Relaxed structures from a DFT study of an N vacancy near the interface of amorphous Al2O3 on amorphous Si3N4

They can include metastable forms and reference structures, such as a clean host or a free molecule. Learned potentials proposed many of the starting structures, and made any amorphous part.

A reaction's end (Al52HN71O78Si54, charge +2), relaxed in r2SCAN:
256
Lattice="11 0 0 0 11 0 0 0 22.616" pbc="T T T"
Si 5.83 1.135 0.208
N 6.616 2.675 0.229
O 0.085 4.748 0.242
Si 0.863 6.205 0.164
N 4.521 4.846 0.273
N 10.722 1.93 0.414
N 0.119 10.246 0.444
O 0.002 7.536 0.518
Si 10.128 8.906 0.712
N 2.272 3.238 0.782
Si 5.988 4.191 0.766
Al 1.994 9.902 0.771
Al 8.786 2.372 0.946
O 8.597 0.569 1.081
Si 3.165 1.759 1.057
N 2.189 6.048 1.192
N 1.971 0.625 1.336
Si 3.138 4.63 1.274
Si 3.297 7.328 1.438
N 6.896 9.125 1.395
Si 0.304 0.671 1.51
N 8.753 6.061 1.647
N 6.064 0.566 1.788
Si 7.503 10.706 1.97
N 2.479 8.695 2.054
N 9.479 9.036 2.257
N 6.415 4.669 2.353
N 4.687 7.016 2.421
N 4.042 1.901 2.53
Si 8.129 4.774 2.65
Si 8.646 7.518 2.597
Si 5.854 8.357 2.55
N 8.832 3.198 2.662
Si 4.889 0.424 3.029
N 3.663 4.513 2.973
N 10.923 0.345 3.153
Si 5.086 5.474 3.177
N 4.839 9.603 3.17
N 7.105 7.501 3.371
Si 3.191 9.307 3.483
Si 9.696 10.169 3.586
N 8.095 10.831 3.622
Si 3.365 2.967 3.692
N 2.846 10.975 3.9
N 1.687 2.527 3.966
N 9.564 7.245 3.981
Si 1.331 0.863 4.057
N 0.402 4.968 4.076
Si 8.871 3.158 4.407
N 8.434 5.024 4.438
N 5.611 0.806 4.519
Si 10.187 5.848 4.647
Si 7.228 6.461 4.729
N 5.684 5.687 4.81
Si 7.211 0.517 4.923
Si 0.723 3.613 4.94
N 2.755 8.838 5.168
N 10.037 9.547 5.185
N 7.685 2.275 5.279
N 4.014 2.857 5.331
N 10.244 2.861 5.467
Si 9.387 7.984 5.498
Si 2.735 10.545 5.592
N 1.18 0.279 5.708
Si 4.892 1.47 5.867
N 7.692 7.529 5.995
N 10.292 6.719 6.19
N 7.186 10.381 6.29
Si 5.184 5.612 6.433
Si 10.88 10.475 6.378
N 1.497 3.801 6.489
Si 2.96 7.902 6.544
N 3.852 0.319 6.609
Si 3.162 3.505 6.669
Si 7.179 3.058 6.763
N 4.634 7.302 6.779
N 9.736 0.602 6.997
Si 7.203 8.746 7.044
N 6.027 1.814 7.145
Si 10.028 2.264 7.133
N 3.778 5.015 7.07
N 6.298 4.537 7.296
N 1.838 6.818 7.327
Si 8.344 10.815 7.45
Si 0.142 6.562 7.59
N 0.39 9.511 7.723
N 8.636 3.07 7.778
N 8.708 9.149 7.785
N 3.201 9.021 7.94
N 3.448 2.562 8.1
Si 0.897 3.961 8.107
Si 3.53 0.872 8.189
Si 2.935 5.879 8.28
Si 4.583 8.031 8.316
N 0.253 2.427 8.444
N 10.727 5.112 8.489
N 6.208 8.503 8.559
Si 10.089 8.909 8.684
Si 1.811 9.691 8.689
N 2.074 0.352 8.844
Si 6.261 1.346 8.762
N 7.662 0.36 8.91
N 10.569 7.389 9.013
Si 6.019 4.26 9.065
N 2.148 4.624 9.084
N 4.818 0.612 9.341
Si 8.311 3.479 9.427
N 3.859 6.91 9.485
Si 1.168 1.571 9.648
N 6.734 2.76 9.567
Si 3.237 3.422 9.581
N 7.43 5.108 9.662
N 4.618 4.32 10.025
Si 10.73 6.036 9.973
N 9.779 9.737 10.131
Si 6.428 8.908 10.217
Si 8.251 10.454 10.213
N 1.574 9.196 10.338
N 2.31 2.462 10.642
N 9.344 3.196 10.783
Al 3.129 8.235 10.756
Si 4.647 0.007 10.909
N 0.178 0.868 10.886
N 4.856 9.242 10.908
Si 7.79 5.988 10.991
Si 0.242 10.097 10.998
H 7.71 1.383 11.147
Al 4.242 5.703 11.126
O 9.426 5.941 11.075
O 0.88 5.973 11.079
O 7.125 7.519 11.267
N 8.415 0.7 11.475
Si 9.857 1.741 11.532
O 3.306 0.139 11.9
O 3.383 6.994 12.013
N 5.736 0.573 12.073
Al 2.672 1.785 12.333
Al 9.297 4.32 12.256
O 7.648 5.155 12.469
O 10.913 9.817 12.507
O 4.885 5.14 12.765
Al 0.985 5.814 12.806
Al 7.337 0.252 12.937
O 9.881 2.311 13.138
O 3.999 2.766 13.11
Al 7.207 8.144 13.095
Al 4.689 10.231 13.243
O 1.982 4.41 13.349
O 10.592 4.745 13.291
Al 5.377 1.779 13.47
Al 4.175 7.285 13.593
O 6.607 9.707 13.59
O 1.445 1.663 13.694
O 5.988 7.137 13.722
O 1.11 7.251 13.691
Al 6.403 5.405 13.85
O 8.851 8.114 13.78
Al 9.931 9.57 13.824
Al 0.585 3.312 13.902
O 3.849 8.921 13.911
O 7.121 1.728 13.957
Al 3.648 4.359 13.997
O 8.711 10.814 14.158
O 4.498 0.542 14.401
Al 8.831 1.69 14.827
O 3.721 6.112 14.815
Al 1.008 0.46 15.021
O 0.252 9.768 14.978
O 5.9 4.183 15.124
O 7.831 5.883 15.091
Al 0.906 8.133 15.101
Al 8.825 7.289 15.448
O 8.742 3.374 15.496
Al 7.557 10.218 15.573
O 10.496 1.177 15.653
O 0.522 3.504 15.679
O 3.352 3.615 15.681
O 10.533 7.316 15.97
O 2.36 0.045 16.063
Al 4.279 0.158 16.117
Al 7.436 4.489 16.189
O 2.224 8.212 16.25
Al 3.079 6.674 16.331
O 8.143 8.709 16.295
O 6.057 10.634 16.266
O 8.198 0.797 16.399
Al 4.909 3.37 16.527
O 1.708 5.613 16.599
Al 10.05 3.555 16.664
Al 1.933 3.863 16.699
O 4.879 1.663 16.829
Al 6.612 1.228 17.232
Al 0.151 6.241 17.235
Al 9.941 0.763 17.342
O 6.799 3.116 17.335
O 9.75 5.16 17.341
Al 2.363 9.683 17.287
O 6.763 5.601 17.55
O 4.036 10.053 17.556
O 4.146 6.752 17.701
O 9.591 2.441 17.961
O 9.578 10.146 18.038
O 4.537 4.068 18.107
Al 8.213 8.924 18.228
O 0.503 0.767 18.324
O 1.46 3.388 18.32
Al 5.851 6.915 18.252
O 6.366 8.56 18.274
O 1.368 9.25 18.626
Al 6.292 4.251 18.743
Al 5.405 10.033 18.679
O 6.7 0.313 18.776
O 0.841 6.418 18.821
O 8.969 7.403 18.8
Al 10.992 10.266 19.287
Al 1.459 1.885 19.412
Al 9.146 5.738 19.392
Al 3.657 6.2 19.358
Al 9.207 3.112 19.53
O 7.896 4.427 19.592
O 3.245 1.756 19.688
Al 4.002 3.331 19.69
O 10.327 4.455 19.76
Al 1.085 4.791 19.942
O 5.375 6.121 19.862
Al 1.275 7.804 19.885
O 2.932 4.757 19.996
O 3.089 7.706 20.031
O 8.004 9.423 20.055
O 5.688 3.383 20.21
O 4.5 10.147 20.176
Al 7.888 0.263 20.28
O 8.084 2.054 20.35
O 9.781 0.252 20.429
O 10.854 8.764 20.404
Al 9.206 8.166 20.606
O 1.373 0.502 20.69
O 1.019 3.128 20.924
Al 3.302 0.335 20.964
O 9.068 6.44 21.082
Al 7.214 3.389 21.224
O 1.126 6.307 21.171
Al 4.094 8.698 21.207
O 5.916 8.091 21.456
Al 10.908 0.518 21.698
O 6.737 0.047 21.774
Al 5.343 6.335 21.865
O 2.858 9.763 21.904
O 8.793 3.722 22.247
O 6.842 5.255 22.224
Al 7.048 9.231 22.19
O 8.86 8.788 22.277
N 4.181 1.218 22.386
Al 8.721 5.474 22.52
O 3.938 7.462 22.529
Si 0.77 3.261 22.579

A reaction's end (Al52HN71O78Si54, charge +2), relaxed in r2SCAN:
256
Lattice="11 0 0 0 11 0 0 0 22.616" pbc="T T T"
Si 5.83 1.135 0.193
N 6.616 2.673 0.216
O 0.091 4.747 0.241
Si 0.868 6.204 0.167
N 4.524 4.84 0.269
N 10.729 1.929 0.42
N 0.119 10.244 0.444
O 0.01 7.534 0.53
Si 10.13 8.902 0.703
N 2.274 3.229 0.784
Si 5.993 4.187 0.75
Al 1.991 9.893 0.753
Al 8.797 2.364 0.933
O 8.6 0.563 1.046
Si 3.166 1.748 1.052
N 2.193 6.037 1.195
N 1.976 0.612 1.333
Si 3.141 4.619 1.269
Si 3.302 7.318 1.423
N 6.883 9.128 1.361
Si 0.312 0.666 1.51
N 8.775 6.041 1.633
N 6.069 0.569 1.773
Si 7.505 10.699 1.934
N 2.485 8.688 2.027
N 9.469 9.03 2.244
N 6.426 4.657 2.336
N 4.69 7.004 2.41
N 4.038 1.883 2.528
Si 5.861 8.348 2.521
Si 8.142 4.756 2.628
Si 8.672 7.494 2.584
N 8.847 3.183 2.659
Si 4.9 0.414 3.009
N 3.665 4.492 2.967
N 10.927 0.336 3.15
Si 5.087 5.454 3.152
N 4.842 9.593 3.159
N 7.115 7.472 3.326
Si 3.188 9.296 3.456
Si 9.691 10.166 3.564
N 8.102 10.851 3.582
Si 3.361 2.946 3.69
N 2.841 10.956 3.908
N 1.684 2.506 3.972
N 9.6 7.238 3.965
Si 1.331 0.841 4.062
N 0.41 4.943 4.129
Si 8.889 3.16 4.404
N 8.444 5.018 4.419
N 5.623 0.807 4.495
Si 10.184 5.835 4.653
Si 7.214 6.427 4.683
N 5.687 5.637 4.784
Si 7.234 0.56 4.872
Si 0.729 3.575 4.97
N 2.708 8.796 5.109
N 10.006 9.551 5.168
N 7.687 2.296 5.27
N 4.011 2.817 5.332
N 10.241 2.83 5.493
Si 9.373 7.974 5.48
Si 2.717 10.49 5.59
N 1.167 0.254 5.718
Si 4.899 1.439 5.848
N 7.655 7.52 5.921
N 10.234 6.694 6.202
N 7.203 10.425 6.219
Si 5.168 5.569 6.401
Si 10.852 10.454 6.375
N 1.513 3.715 6.515
Si 2.873 7.828 6.467
N 3.865 0.274 6.595
Si 3.177 3.438 6.69
N 4.546 7.232 6.691
Si 7.194 3.068 6.765
Si 7.158 8.78 6.885
N 9.714 0.574 7.077
N 6.039 1.809 7.13
N 3.789 4.945 7.069
Si 10.026 2.24 7.17
N 6.327 4.553 7.299
N 1.789 6.732 7.274
Si 8.316 10.763 7.436
Si 0.096 6.504 7.593
N 8.66 9.095 7.702
N 0.351 9.453 7.678
N 8.62 3.014 7.821
N 3.11 8.976 7.834
N 3.519 2.503 8.141
Si 0.902 3.916 8.126
Si 3.509 0.816 8.162
Si 2.927 5.843 8.236
Si 4.503 7.996 8.203
N 6.042 8.723 8.268
N 0.264 2.381 8.465
N 10.728 5.061 8.502
Si 10.036 8.845 8.62
Si 1.762 9.645 8.647
Si 6.257 1.433 8.751
N 7.422 0.116 8.949
N 2.079 0.309 8.855
N 10.518 7.338 9.008
Si 6.064 4.302 9.086
N 2.163 4.592 9.065
N 4.905 0.472 9.328
N 3.853 6.896 9.406
Si 8.328 3.468 9.484
Si 5.886 9.865 9.475
N 6.732 2.769 9.586
Si 3.26 3.425 9.592
Si 1.17 1.538 9.691
N 7.478 5.09 9.723
N 4.641 4.334 10.024
Si 10.736 5.999 9.996
N 9.787 9.757 10.01
N 1.538 9.142 10.28
Si 8.348 10.52 10.306
N 2.319 2.473 10.637
N 4.665 9.372 10.62
Al 3.116 8.229 10.679
H 7.179 9.53 10.673
N 9.372 3.119 10.781
N 0.195 0.826 10.929
O 0.948 6.003 11.049
Si 0.232 10.044 10.969
Si 4.42 0.03 11.053
Al 4.314 5.751 11.101
O 9.504 5.81 11.12
Si 7.871 5.933 11.102
O 7.317 7.391 11.462
N 8.53 0.533 11.588
Si 9.8 1.654 11.555
O 3.08 0.237 11.911
O 3.461 7.047 11.96
N 5.615 0.502 12.146
Al 9.32 4.135 12.345
Al 2.611 1.889 12.374
O 10.874 9.599 12.426
O 7.7 4.977 12.53
O 4.918 5.215 12.773
Al 0.994 5.829 12.782
Al 7.337 0.316 12.894
O 9.791 2.345 13.15
O 4.002 2.812 13.119
Al 7.273 8.122 13.071
O 2.024 4.442 13.348
O 10.632 4.734 13.294
Al 5.338 1.791 13.509
Al 4.88 10.203 13.477
Al 4.262 7.251 13.556
O 6.676 9.72 13.614
O 1.413 1.743 13.742
O 1.167 7.23 13.711
O 6.057 7.155 13.811
O 8.882 8.173 13.849
Al 9.919 9.64 13.789
Al 6.482 5.418 13.861
O 3.918 8.895 13.875
O 7.076 1.746 13.963
Al 0.642 3.396 13.972
Al 3.686 4.412 14.015
O 8.723 10.877 14.215
O 4.456 0.578 14.469
Al 8.826 1.716 14.84
O 3.737 6.137 14.81
O 0.285 9.836 14.905
Al 1.008 0.518 15.061
O 5.916 4.223 15.141
O 7.894 5.904 15.123
Al 0.914 8.183 15.064
O 8.752 3.397 15.524
Al 8.845 7.343 15.471
Al 7.574 10.252 15.588
O 10.503 1.23 15.693
O 0.546 3.564 15.733
O 3.372 3.643 15.694
O 10.562 7.375 15.987
O 2.351 0.102 16.116
Al 4.262 0.225 16.189
Al 7.455 4.526 16.208
O 2.233 8.271 16.224
Al 3.094 6.735 16.304
O 8.142 8.745 16.338
O 6.054 10.68 16.259
O 8.199 0.838 16.437
Al 4.932 3.417 16.547
O 1.746 5.661 16.627
Al 10.059 3.582 16.691
Al 1.971 3.912 16.738
O 4.88 1.712 16.894
Al 0.175 6.283 17.234
Al 6.62 1.268 17.258
Al 2.364 9.708 17.299
Al 9.936 0.797 17.367
O 6.794 3.161 17.355
O 9.773 5.196 17.373
O 6.781 5.639 17.559
O 4.037 10.082 17.582
O 4.16 6.797 17.68
O 9.601 2.474 17.989
O 4.525 4.125 18.118
O 9.581 10.174 18.061
Al 5.86 6.951 18.236
Al 8.217 8.949 18.238
O 0.504 0.79 18.346
O 1.482 3.419 18.349
O 6.37 8.591 18.29
O 1.376 9.264 18.637
Al 5.412 10.055 18.696
O 6.706 0.33 18.789
Al 6.289 4.313 18.767
O 0.836 6.434 18.836
O 8.977 7.431 18.809
Al 3.67 6.193 19.322
Al -0.001 10.281 19.297
Al 1.463 1.903 19.427
Al 9.171 5.751 19.366
Al 9.216 3.133 19.556
O 7.905 4.447 19.601
O 3.249 1.764 19.692
Al 4.002 3.343 19.691
O 10.339 4.467 19.782
O 5.394 6.112 19.835
Al 1.096 4.803 19.944
Al 1.289 7.815 19.895
O 2.943 4.774 20.017
O 3.106 7.699 20.015
O 8 9.433 20.08
O 5.689 3.395 20.207
O 4.507 10.155 20.189
Al 7.896 0.277 20.285
O 9.782 0.262 20.441
O 8.087 2.064 20.351
O 10.866 8.777 20.415
Al 9.219 8.168 20.6
O 1.378 0.51 20.701
O 1.027 3.13 20.929
Al 3.3 0.334 20.961
O 9.084 6.443 21.073
Al 7.213 3.394 21.215
O 1.138 6.32 21.18
Al 4.096 8.692 21.196
O 5.913 8.081 21.436
Al 10.911 0.521 21.704
O 6.734 0.053 21.764
Al 5.343 6.329 21.848
O 2.848 9.75 21.884
Al 7.055 9.227 22.15
O 8.799 3.717 22.243
O 6.845 5.253 22.212
O 8.866 8.775 22.274
N 4.179 1.212 22.382
Al 8.732 5.471 22.501
O 3.94 7.452 22.516
Si 0.774 3.26 22.58

A reaction's end (Al52HN71O78Si54, charge +2), relaxed in r2SCAN:
256
Lattice="11 0 0 0 11 0 0 0 22.616" pbc="T T T"
Si 5.833 1.133 0.203
N 6.617 2.673 0.219
O 0.089 4.75 0.244
Si 0.866 6.207 0.172
N 4.521 4.839 0.272
N 10.731 1.932 0.431
O 0.01 7.537 0.531
N 0.121 10.247 0.453
Si 10.132 8.905 0.712
N 2.275 3.229 0.785
Si 5.989 4.184 0.756
Al 1.992 9.894 0.759
Al 8.796 2.368 0.938
O 8.603 0.566 1.054
Si 3.169 1.749 1.057
N 2.192 6.036 1.196
N 1.981 0.613 1.337
Si 3.14 4.618 1.277
Si 3.298 7.316 1.427
N 6.894 9.119 1.368
Si 0.317 0.668 1.525
N 8.762 6.051 1.632
N 6.074 0.559 1.779
Si 7.514 10.696 1.946
N 2.48 8.685 2.031
N 9.471 9.031 2.25
N 6.419 4.659 2.339
N 4.685 6.999 2.41
N 4.048 1.883 2.527
Si 5.857 8.343 2.522
Si 8.133 4.765 2.63
Si 8.651 7.505 2.583
N 8.841 3.193 2.651
Si 4.896 0.405 3.014
N 3.665 4.487 2.975
N 4.841 9.585 3.15
N 10.942 0.325 3.165
Si 5.084 5.454 3.162
N 7.101 7.476 3.337
Si 3.193 9.286 3.459
Si 9.704 10.155 3.578
N 8.115 10.843 3.594
Si 3.369 2.935 3.696
N 2.867 10.951 3.913
N 1.687 2.498 3.959
N 9.565 7.235 3.969
Si 1.351 0.831 4.075
N 0.428 4.967 4.116
Si 8.874 3.166 4.398
N 8.434 5.018 4.416
N 5.626 0.787 4.495
Si 10.179 5.834 4.636
Si 7.211 6.441 4.7
N 5.682 5.645 4.793
Si 7.234 0.548 4.88
Si 0.735 3.584 4.944
N 2.727 8.782 5.114
N 10.039 9.519 5.169
N 7.675 2.297 5.261
N 4.016 2.781 5.335
N 10.239 2.866 5.465
Si 9.354 7.969 5.491
Si 2.75 10.474 5.599
N 1.205 0.227 5.726
Si 4.913 1.411 5.859
N 7.638 7.536 5.947
N 10.22 6.679 6.187
N 7.198 10.422 6.232
Si 5.163 5.562 6.41
Si 10.87 10.448 6.366
N 1.527 3.684 6.491
Si 2.875 7.814 6.475
N 3.898 0.233 6.614
Si 3.187 3.395 6.697
N 4.537 7.217 6.725
Si 7.176 3.062 6.759
N 9.732 0.595 6.922
Si 7.145 8.798 6.936
N 6.033 1.798 7.135
Si 10.018 2.245 7.125
N 3.785 4.914 7.064
N 6.312 4.549 7.306
N 1.786 6.71 7.257
Si 8.363 10.802 7.399
Si 0.096 6.47 7.558
N 8.665 9.118 7.702
N 8.624 3.045 7.779
N 0.3 9.514 7.756
N 3.082 8.953 7.857
Si 0.909 3.87 8.091
Si 3.577 0.753 8.202
N 3.519 2.451 8.157
Si 2.92 5.813 8.224
Si 4.487 7.992 8.233
N 6.038 8.688 8.347
N 0.259 2.342 8.427
N 10.745 5.024 8.463
Si 6.32 1.363 8.746
Si 9.997 8.812 8.659
Si 1.742 9.636 8.68
N 2.131 0.277 8.904
N 7.737 0.397 8.861
N 2.155 4.555 9.044
N 10.513 7.294 8.972
Si 6.019 4.275 9.081
N 4.986 0.381 9.375
Si 8.297 3.414 9.443
N 3.818 6.868 9.425
N 6.696 2.767 9.561
Si 3.226 3.375 9.595
Si 1.135 1.488 9.666
N 7.433 5.097 9.718
Si 5.976 9.62 9.765
Si 10.799 5.954 9.944
N 4.601 4.289 10.036
N 9.584 9.489 10.174
Si 8.152 10.465 10.238
N 1.454 9.096 10.292
N 2.239 2.457 10.646
Al 3.023 8.172 10.707
N 0.068 0.734 10.805
N 9.316 3.055 10.751
N 4.596 9.269 10.762
H 8.435 8.064 10.914
O 0.996 6.016 11.018
Si 0.116 9.968 10.97
Al 4.236 5.698 11.093
O 9.582 5.714 11.067
Si 7.976 5.838 11.071
Si 4.418 10.983 11.059
O 7.739 7.513 11.405
Si 9.691 1.557 11.491
N 8.453 0.414 11.583
O 3.064 0.224 11.899
O 3.369 6.971 11.987
N 5.577 0.46 12.196
Al 2.602 1.866 12.358
Al 9.35 4.001 12.352
O 7.757 5.014 12.521
O 10.926 9.67 12.498
O 4.924 5.174 12.75
Al 1.024 5.841 12.755
Al 7.303 0.316 12.916
O 9.663 2.269 13.097
O 3.978 2.793 13.13
Al 7.353 8.207 13.12
O 10.689 4.655 13.235
O 2.088 4.512 13.377
Al 5.297 1.758 13.53
O 6.093 7.142 13.511
Al 4.266 7.24 13.509
Al 4.847 10.185 13.495
O 1.399 1.769 13.737
O 1.106 7.231 13.716
O 6.667 9.727 13.704
Al 6.484 5.418 13.819
Al 9.936 9.704 13.835
O 8.932 8.209 13.885
O 3.927 8.855 13.918
O 7.03 1.744 13.988
Al 0.769 3.454 14.01
Al 3.746 4.412 14.032
O 8.709 10.898 14.249
O 4.417 0.553 14.499
Al 8.806 1.737 14.825
O 3.83 6.157 14.821
O 0.288 9.866 14.964
Al 1.002 0.555 15.086
O 5.911 4.245 15.117
O 7.844 5.969 15.104
Al 0.91 8.202 15.069
O 8.745 3.437 15.493
Al 8.857 7.365 15.51
Al 7.559 10.283 15.615
O 10.492 1.276 15.698
O 3.385 3.656 15.702
O 0.578 3.591 15.753
O 10.569 7.399 16.011
O 2.338 0.14 16.148
Al 4.251 0.245 16.224
Al 7.446 4.562 16.197
O 2.24 8.292 16.215
Al 3.123 6.768 16.289
O 6.046 10.704 16.303
O 8.189 0.874 16.45
O 8.132 8.766 16.35
Al 4.944 3.436 16.561
O 1.775 5.688 16.617
Al 10.059 3.596 16.668
Al 2.001 3.941 16.769
O 4.872 1.735 16.916
Al 0.196 6.29 17.235
Al 6.615 1.294 17.28
O 6.779 3.199 17.344
O 9.779 5.217 17.339
Al 2.353 9.723 17.303
Al 9.925 0.826 17.375
O 6.779 5.669 17.547
O 4.024 10.092 17.599
O 4.167 6.826 17.681
O 9.593 2.507 17.977
O 4.511 4.154 18.123
O 9.574 10.198 18.065
Al 5.862 6.978 18.239
O 6.371 8.615 18.298
Al 8.216 8.97 18.253
O 0.489 0.818 18.358
O 1.495 3.441 18.367
O 1.367 9.277 18.637
Al 5.411 10.076 18.702
O 6.703 0.353 18.808
Al 6.279 4.358 18.78
O 0.856 6.442 18.834
O 8.976 7.444 18.81
Al 3.675 6.199 19.317
Al 10.995 10.299 19.305
Al 1.46 1.917 19.444
Al 9.166 5.772 19.38
Al 9.214 3.157 19.551
O 7.904 4.468 19.594
O 3.248 1.775 19.702
Al 4.001 3.353 19.703
O 10.341 4.49 19.769
O 5.406 6.112 19.822
Al 1.293 7.825 19.899
Al 1.1 4.815 19.953
O 2.949 4.788 20.035
O 3.111 7.705 20.015
O 8.003 9.444 20.085
O 5.691 3.405 20.202
O 4.509 10.162 20.197
Al 7.898 0.289 20.298
O 8.092 2.08 20.343
O 10.867 8.786 20.417
O 9.781 0.268 20.455
Al 9.222 8.182 20.61
O 1.375 0.517 20.706
O 1.016 3.14 20.933
Al 3.3 0.339 20.97
O 9.079 6.456 21.08
Al 7.212 3.399 21.219
O 1.133 6.328 21.182
Al 4.097 8.696 21.201
O 5.915 8.081 21.439
Al 10.911 0.525 21.718
O 6.738 0.056 21.77
Al 5.34 6.331 21.864
O 2.844 9.751 21.887
O 8.8 3.723 22.237
O 6.841 5.252 22.212
Al 7.056 9.23 22.158
O 8.869 8.786 22.279
N 4.183 1.213 22.387
Al 8.727 5.476 22.505
O 3.939 7.454 22.519
Si 0.773 3.263 22.589
